Relaxed structures from a DFT study of ring-C6 adsorbed on Ru/Si-terminated CsCl-type RuSi(110)

They can include metastable forms and reference structures, such as a clean host or a free molecule. Learned potentials proposed many of the starting structures, and made any amorphous part.

A slab (C6Ru32Si32), relaxed in rev-vdW-DF2 with the first 32 atoms held:
70
Lattice="10.1525 0 0 -3.3842 9.5719 0 0 0 20" pbc="T T F"
Ru 0.846 1.196 6
Si 3.384 1.196 6
Ru 5.922 1.196 6
Si 8.46 1.196 6
Si 0 3.59 6
Ru 2.538 3.59 6
Si 5.076 3.59 6
Ru 7.614 3.59 6
Ru -0.846 5.982 6
Si 1.692 5.982 6
Ru 4.23 5.982 6
Si 6.768 5.982 6
Si -1.692 8.375 6
Ru 0.846 8.375 6
Si 3.384 8.375 6
Ru 5.922 8.375 6
Si 0 0 8.072
Ru 2.538 0 8.072
Si 5.076 0 8.072
Ru 7.614 0 8.072
Ru -0.846 2.393 8.072
Si 1.692 2.393 8.072
Ru 4.23 2.393 8.072
Si 6.768 2.393 8.072
Si -1.692 4.786 8.072
Ru 0.846 4.786 8.072
Si 3.384 4.786 8.072
Ru 5.922 4.786 8.072
Ru -2.538 7.179 8.072
Si 0 7.179 8.072
Ru 2.538 7.179 8.072
Si 5.076 7.179 8.072
Ru 5.947 1.179 10.042
Ru 5.898 8.393 10.041
Ru 0.813 1.208 10.094
Si 3.412 1.187 10.147
Si 8.44 1.167 10.137
Si -0.018 3.563 10.145
Si 5.094 3.566 10.147
Ru 7.637 3.563 10.094
Si 1.711 6.008 10.145
Ru 4.208 6.01 10.093
Si 6.75 6.005 10.146
Si -1.72 8.385 10.146
Ru 0.879 8.364 10.094
Si 3.405 8.405 10.137
Ru 2.546 3.585 10.193
Ru -0.853 5.988 10.195
Ru 2.538 -0.001 12.079
Ru 4.404 2.269 12.108
Ru 5.921 4.785 12.079
Ru 7.437 7.303 12.108
Ru 4.23 9.57 12.098
Ru -0.806 2.449 12.197
Ru 0.846 4.784 12.176
Ru 2.497 7.12 12.197
Si 0.029 0.147 12.289
Si 6.896 2.468 12.288
Si 4.946 7.1 12.29
Si 1.663 9.425 12.289
Si 1.975 2.236 12.46
Si 3.625 4.569 12.461
Si 8.218 5.001 12.455
Si -0.285 7.334 12.456
C 1.436 3.473 13.802
C -0.014 3.572 13.775
C 2.279 4.665 13.802
C -0.591 4.906 13.798
C 1.702 5.999 13.776
C 0.252 6.098 13.798

A slab (C6Ru32Si32), relaxed in rev-vdW-DF2 with the first 32 atoms held:
70
Lattice="10.1525 0 0 -3.3842 9.5719 0 0 0 20" pbc="T T F"
Ru 0.846 1.196 6
Si 3.384 1.196 6
Ru 5.922 1.196 6
Si 8.46 1.196 6
Si 0 3.59 6
Ru 2.538 3.59 6
Si 5.076 3.59 6
Ru 7.614 3.59 6
Ru -0.846 5.982 6
Si 1.692 5.982 6
Ru 4.23 5.982 6
Si 6.768 5.982 6
Si -1.692 8.375 6
Ru 0.846 8.375 6
Si 3.384 8.375 6
Ru 5.922 8.375 6
Si 0 0 8.072
Ru 2.538 0 8.072
Si 5.076 0 8.072
Ru 7.614 0 8.072
Ru -0.846 2.393 8.072
Si 1.692 2.393 8.072
Ru 4.23 2.393 8.072
Si 6.768 2.393 8.072
Si -1.692 4.786 8.072
Ru 0.846 4.786 8.072
Si 3.384 4.786 8.072
Ru 5.922 4.786 8.072
Ru -2.538 7.179 8.072
Si 0 7.179 8.072
Ru 2.538 7.179 8.072
Si 5.076 7.179 8.072
Ru 7.604 3.597 10.045
Ru 0.857 8.367 10.005
Ru 5.922 1.149 10.054
Si 3.409 1.163 10.143
Ru 2.539 3.579 10.113
Ru -0.802 5.998 10.053
Si 1.701 6.027 10.134
Ru 4.21 5.996 10.09
Si -1.653 8.364 10.143
Si 3.345 8.353 10.134
Ru 5.931 8.376 10.112
Ru 0.833 1.204 10.23
Si 8.412 1.187 10.172
Si -0.008 3.639 10.172
Si 5.122 3.593 10.201
Si 6.781 5.939 10.201
Ru 4.286 2.4 12.132
Ru 7.626 7.125 12.132
Ru 2.444 7.247 12.104
Ru -0.636 9.424 12.106
Ru 7.667 0.025 12.197
Ru 9.202 2.468 12.166
Ru 0.841 4.73 12.196
Si 3.23 4.795 12.224
Ru 5.713 4.934 12.209
Si 5.017 7.322 12.224
Si 5.276 0.18 12.306
Si -0.101 6.934 12.304
Si 1.962 2.183 12.381
Si -3.095 9.389 12.383
Si 6.141 2.931 13.362
Si 7.744 5.198 13.361
C -0.264 1.09 13.685
C 0.578 2.281 13.685
C 8.44 1.182 13.755
C 0.008 3.615 13.754
C 7.877 2.504 13.945
C 8.727 3.706 13.945
